Relaxed structures: YPt3P

Biaxial strain was applied to YPt3P in the (001) plane. Positive strain is tensile. Indices refer to the conventional cell of the ordered crystal (P4mm). The atoms and the rest of the lattice relaxed, so that the only stress is the imposed one.

YPt3P (P4mm), relaxed in optB86b-vdW (VASP):
{"group": "P4mm", "cell": {"a": 3.977, "c": 5.499}, "sites": [["P", "1b", 0.5, 0.5, 0.7514], ["Pt", "1b", 0.5, 0.5, 0.1584], ["Pt", "2c", 0, 0.5, 0.5153], ["Y", "1a", 0, 0, 0.9949]]}

YPt3P (P4mm), relaxed in MS-PBEl (VASP):
{"group": "P4mm", "cell": {"a": 3.959, "c": 5.46}, "sites": [["P", "1b", 0.5, 0.5, 0.7505], ["Pt", "1b", 0.5, 0.5, 0.1599], ["Pt", "2c", 0, 0.5, 0.514], ["Y", "1a", 0, 0, 0.9969]]}

YPt3P (P4mm), relaxed in r2SCAN+SOC (our DFT code):
{"group": "P4mm", "cell": {"a": 3.974, "c": 5.475}, "sites": [["P", "1b", 0.5, 0.5, 0.7507], ["Pt", "1b", 0.5, 0.5, 0.1575], ["Pt", "2c", 0, 0.5, 0.5153], ["Y", "1a", 0, 0, 0.9965]]}

YPt3P (P4mm), relaxed in HSE06 (our DFT code):
{"group": "P4mm", "cell": {"a": 3.961, "c": 5.488}, "sites": [["P", "1b", 0.5, 0.5, 0.7482], ["Pt", "1b", 0.5, 0.5, 0.1551], ["Pt", "2c", 0, 0.5, 0.5173], ["Y", "1a", 0, 0, 0.9974]]}

YPt3P (P4mm), relaxed in HSEsol (our DFT code):
{"group": "P4mm", "cell": {"a": 3.929, "c": 5.454}, "sites": [["P", "1b", 0.5, 0.5, 0.7491], ["Pt", "1b", 0.5, 0.5, 0.1561], ["Pt", "2c", 0, 0.5, 0.5166], ["Y", "1a", 0, 0, 0.9969]]}

YPt3P (P4mm), -1% biaxial strain in the (001) plane, relaxed in r2SCAN (our DFT code):
{"group": "P4mm", "cell": {"a": 3.937, "c": 5.53}, "sites": [["P", "1b", 0.5, 0.5, 0.7518], ["Pt", "1b", 0.5, 0.5, 0.1566], ["Pt", "2c", 0, 0.5, 0.5166], ["Y", "1a", 0, 0, 0.9938]]}

YPt3P (P4mm), -1% biaxial strain in the (001) plane, relaxed in PBEsol (our DFT code):
{"group": "P4mm", "cell": {"a": 3.909, "c": 5.505}, "sites": [["P", "1b", 0.5, 0.5, 0.7537], ["Pt", "1b", 0.5, 0.5, 0.159], ["Pt", "2c", 0, 0.5, 0.5157], ["Y", "1a", 0, 0, 0.991]]}

YPt3P (P4mm), -1% biaxial strain in the (001) plane, relaxed in MS-PBEl (VASP):
{"group": "P4mm", "cell": {"a": 3.919, "c": 5.503}, "sites": [["P", "1b", 0.5, 0.5, 0.7525], ["Pt", "1b", 0.5, 0.5, 0.1599], ["Pt", "2c", 0, 0.5, 0.5142], ["Y", "1a", 0, 0, 0.9945]]}

YPt3P (P4mm), -1% biaxial strain in the (001) plane, relaxed in r2SCAN+SOC (our DFT code):
{"group": "P4mm", "cell": {"a": 3.934, "c": 5.521}, "sites": [["P", "1b", 0.5, 0.5, 0.7528], ["Pt", "1b", 0.5, 0.5, 0.1574], ["Pt", "2c", 0, 0.5, 0.5157], ["Y", "1a", 0, 0, 0.9937]]}

YPt3P (P4mm), -1% biaxial strain in the (001) plane, relaxed in HSE06 (our DFT code):
{"group": "P4mm", "cell": {"a": 3.922, "c": 5.53}, "sites": [["P", "1b", 0.5, 0.5, 0.7505], ["Pt", "1b", 0.5, 0.5, 0.1554], ["Pt", "2c", 0, 0.5, 0.5174], ["Y", "1a", 0, 0, 0.9946]]}

YPt3P (P4mm), -1% biaxial strain in the (001) plane, relaxed in HSEsol (our DFT code):
{"group": "P4mm", "cell": {"a": 3.89, "c": 5.498}, "sites": [["P", "1b", 0.5, 0.5, 0.7516], ["Pt", "1b", 0.5, 0.5, 0.1563], ["Pt", "2c", 0, 0.5, 0.5167], ["Y", "1a", 0, 0, 0.9941]]}

YPt3P (P4mm), -2% biaxial strain in the (001) plane, relaxed in r2SCAN (our DFT code):
{"group": "P4mm", "cell": {"a": 3.897, "c": 5.576}, "sites": [["P", "1b", 0.5, 0.5, 0.7541], ["Pt", "1b", 0.5, 0.5, 0.1568], ["Pt", "2c", 0, 0.5, 0.5168], ["Y", "1a", 0, 0, 0.9908]]}

YPt3P (P4mm), -2% biaxial strain in the (001) plane, relaxed in PBEsol (our DFT code):
{"group": "P4mm", "cell": {"a": 3.87, "c": 5.551}, "sites": [["P", "1b", 0.5, 0.5, 0.7561], ["Pt", "1b", 0.5, 0.5, 0.1592], ["Pt", "2c", 0, 0.5, 0.516], ["Y", "1a", 0, 0, 0.988]]}

YPt3P (P4mm), -2% biaxial strain in the (001) plane, relaxed in MS-PBEl (VASP):
{"group": "P4mm", "cell": {"a": 3.88, "c": 5.548}, "sites": [["P", "1b", 0.5, 0.5, 0.7548], ["Pt", "1b", 0.5, 0.5, 0.1601], ["Pt", "2c", 0, 0.5, 0.5145], ["Y", "1a", 0, 0, 0.9915]]}

YPt3P (P4mm), -2% biaxial strain in the (001) plane, relaxed in r2SCAN+SOC (our DFT code):
{"group": "P4mm", "cell": {"a": 3.894, "c": 5.567}, "sites": [["P", "1b", 0.5, 0.5, 0.755], ["Pt", "1b", 0.5, 0.5, 0.1576], ["Pt", "2c", 0, 0.5, 0.516], ["Y", "1a", 0, 0, 0.9908]]}

YPt3P (P4mm), -2% biaxial strain in the (001) plane, relaxed in HSE06 (our DFT code):
{"group": "P4mm", "cell": {"a": 3.882, "c": 5.577}, "sites": [["P", "1b", 0.5, 0.5, 0.7531], ["Pt", "1b", 0.5, 0.5, 0.1557], ["Pt", "2c", 0, 0.5, 0.5173], ["Y", "1a", 0, 0, 0.992]]}

YPt3P (P4mm), -2% biaxial strain in the (001) plane, relaxed in HSEsol (our DFT code):
{"group": "P4mm", "cell": {"a": 3.851, "c": 5.542}, "sites": [["P", "1b", 0.5, 0.5, 0.754], ["Pt", "1b", 0.5, 0.5, 0.1566], ["Pt", "2c", 0, 0.5, 0.5167], ["Y", "1a", 0, 0, 0.9914]]}

YPt3P (P4mm), -3% biaxial strain in the (001) plane, relaxed in r2SCAN (our DFT code):
{"group": "P4mm", "cell": {"a": 3.858, "c": 5.621}, "sites": [["P", "1b", 0.5, 0.5, 0.7562], ["Pt", "1b", 0.5, 0.5, 0.1572], ["Pt", "2c", 0, 0.5, 0.517], ["Y", "1a", 0, 0, 0.9879]]}

YPt3P (P4mm), -3% biaxial strain in the (001) plane, relaxed in PBEsol (our DFT code):
{"group": "P4mm", "cell": {"a": 3.83, "c": 5.595}, "sites": [["P", "1b", 0.5, 0.5, 0.7583], ["Pt", "1b", 0.5, 0.5, 0.1596], ["Pt", "2c", 0, 0.5, 0.5163], ["Y", "1a", 0, 0, 0.9848]]}

YPt3P (P4mm), -3% biaxial strain in the (001) plane, relaxed in optB86b-vdW (VASP):
{"group": "P4mm", "cell": {"a": 3.858, "c": 5.636}, "sites": [["P", "1b", 0.5, 0.5, 0.7583], ["Pt", "1b", 0.5, 0.5, 0.1592], ["Pt", "2c", 0, 0.5, 0.5161], ["Y", "1a", 0, 0, 0.9856]]}

YPt3P (P4mm), -3% biaxial strain in the (001) plane, relaxed in MS-PBEl (VASP):
{"group": "P4mm", "cell": {"a": 3.84, "c": 5.59}, "sites": [["P", "1b", 0.5, 0.5, 0.757], ["Pt", "1b", 0.5, 0.5, 0.1605], ["Pt", "2c", 0, 0.5, 0.5149], ["Y", "1a", 0, 0, 0.988]]}

YPt3P (P4mm), -3% biaxial strain in the (001) plane, relaxed in r2SCAN+SOC (our DFT code):
{"group": "P4mm", "cell": {"a": 3.854, "c": 5.612}, "sites": [["P", "1b", 0.5, 0.5, 0.7571], ["Pt", "1b", 0.5, 0.5, 0.1578], ["Pt", "2c", 0, 0.5, 0.5163], ["Y", "1a", 0, 0, 0.9879]]}

YPt3P (P4mm), -3% biaxial strain in the (001) plane, relaxed in HSE06 (our DFT code):
{"group": "P4mm", "cell": {"a": 3.843, "c": 5.618}, "sites": [["P", "1b", 0.5, 0.5, 0.7552], ["Pt", "1b", 0.5, 0.5, 0.1561], ["Pt", "2c", 0, 0.5, 0.5175], ["Y", "1a", 0, 0, 0.989]]}

YPt3P (P4mm), -3% biaxial strain in the (001) plane, relaxed in HSEsol (our DFT code):
{"group": "P4mm", "cell": {"a": 3.811, "c": 5.583}, "sites": [["P", "1b", 0.5, 0.5, 0.756], ["Pt", "1b", 0.5, 0.5, 0.157], ["Pt", "2c", 0, 0.5, 0.5169], ["Y", "1a", 0, 0, 0.9884]]}

YPt3P (P4mm), -3% biaxial strain in the (001) plane, other dimensions held, relaxed in r2SCAN (our DFT code):
{"group": "P4mm", "cell": {"a": 3.858, "c": 5.485}, "sites": [["P", "1b", 0.5, 0.5, 0.7555], ["Pt", "1b", 0.5, 0.5, 0.1584], ["Pt", "2c", 0, 0.5, 0.5157], ["Y", "1a", 0, 0, 0.99]]}

YPt3P (P4mm), -3% biaxial strain in the (001) plane, other dimensions held, relaxed in PBEsol (our DFT code):
{"group": "P4mm", "cell": {"a": 3.83, "c": 5.459}, "sites": [["P", "1b", 0.5, 0.5, 0.7574], ["Pt", "1b", 0.5, 0.5, 0.1605], ["Pt", "2c", 0, 0.5, 0.5151], ["Y", "1a", 0, 0, 0.9873]]}

YPt3P (P4mm), -3% biaxial strain in the (001) plane, other dimensions held, relaxed in MS-PBEl (VASP):
{"group": "P4mm", "cell": {"a": 3.84, "c": 5.46}, "sites": [["P", "1b", 0.5, 0.5, 0.7564], ["Pt", "1b", 0.5, 0.5, 0.1615], ["Pt", "2c", 0, 0.5, 0.5138], ["Y", "1a", 0, 0, 0.9898]]}

YPt3P (P4mm), -3% biaxial strain in the (001) plane, other dimensions held, relaxed in r2SCAN+SOC (our DFT code):
{"group": "P4mm", "cell": {"a": 3.854, "c": 5.475}, "sites": [["P", "1b", 0.5, 0.5, 0.7563], ["Pt", "1b", 0.5, 0.5, 0.1591], ["Pt", "2c", 0, 0.5, 0.5151], ["Y", "1a", 0, 0, 0.9898]]}

YPt3P (P4mm), -3% biaxial strain in the (001) plane, other dimensions held, relaxed in HSE06 (our DFT code):
{"group": "P4mm", "cell": {"a": 3.843, "c": 5.487}, "sites": [["P", "1b", 0.5, 0.5, 0.7546], ["Pt", "1b", 0.5, 0.5, 0.1572], ["Pt", "2c", 0, 0.5, 0.5163], ["Y", "1a", 0, 0, 0.9909]]}

YPt3P (P4mm), -3% biaxial strain in the (001) plane, other dimensions held, relaxed in HSEsol (our DFT code):
{"group": "P4mm", "cell": {"a": 3.811, "c": 5.455}, "sites": [["P", "1b", 0.5, 0.5, 0.7554], ["Pt", "1b", 0.5, 0.5, 0.1579], ["Pt", "2c", 0, 0.5, 0.5159], ["Y", "1a", 0, 0, 0.9903]]}
